Relaxed crystal structures

WC (P-6m2), relaxed in r2SCAN:
{"group": "P-6m2", "cell": {"a": 2.912, "c": 2.836}, "sites": [["W", "1a", 0, 0, 0], ["C", "1d", "1/3", "2/3", 0.5]]}

WP (Pnma), relaxed in r2SCAN:
{"group": "Pnma", "cell": {"a": 5.738, "b": 3.265, "c": 6.208}, "sites": [["W", "4c", 0.0137, 0.25, 0.1875], ["P", "4c", 0.1851, 0.25, 0.5673]]}

W3Ni2N (P4132), relaxed in r2SCAN:
{"group": "P4_132", "cell": {"a": 6.625}, "sites": [["W", "12d", 0.125, 0.1998, 0.4498], ["Ni", "8c", 0.0659, 0.0659, 0.0659], ["N", "4a", 0.375, 0.375, 0.375]]}

WB (I41/amd), relaxed in r2SCAN:
{"group": "I4_1/amd", "origin": 2, "cell": {"a": 3.129, "c": 16.891}, "sites": [["W", "8e", 0, 0.25, 0.0719], ["B", "8e", 0, 0.25, 0.2188]]}

NbW (Cmmm), relaxed in r2SCAN:
{"group": "Cmmm", "cell": {"a": 3.218, "b": 4.546, "c": 4.579}, "sites": [["Nb", "2a", 0, 0, 0], ["W", "2c", 0.5, 0, 0.5]]}

W5Si3 (I4/mcm), relaxed in r2SCAN:
{"group": "I4/mcm", "cell": {"a": 9.618, "c": 4.941}, "sites": [["W", "4b", 0, 0.5, 0.25], ["W", "16k", 0.0755, 0.2236, 0], ["Si", "4a", 0, 0, 0.25], ["Si", "8h", 0.1678, 0.6678, 0]]}

W4Co2C (Fd-3m), relaxed in r2SCAN:
{"group": "Fd-3m", "origin": 2, "cell": {"a": 11.253}, "sites": [["W", "16c", 0, 0, 0], ["W", "48f", 0.4347, 0.125, 0.125], ["Co", "32e", 0.206, 0.206, 0.206], ["C", "16d", 0.5, 0.5, 0.5]]}

W4Ni2C (Fd-3m), relaxed in r2SCAN:
{"group": "Fd-3m", "origin": 2, "cell": {"a": 11.246}, "sites": [["W", "16c", 0, 0, 0], ["W", "48f", 0.4339, 0.125, 0.125], ["Ni", "32e", 0.208, 0.208, 0.208], ["C", "16d", 0.5, 0.5, 0.5]]}
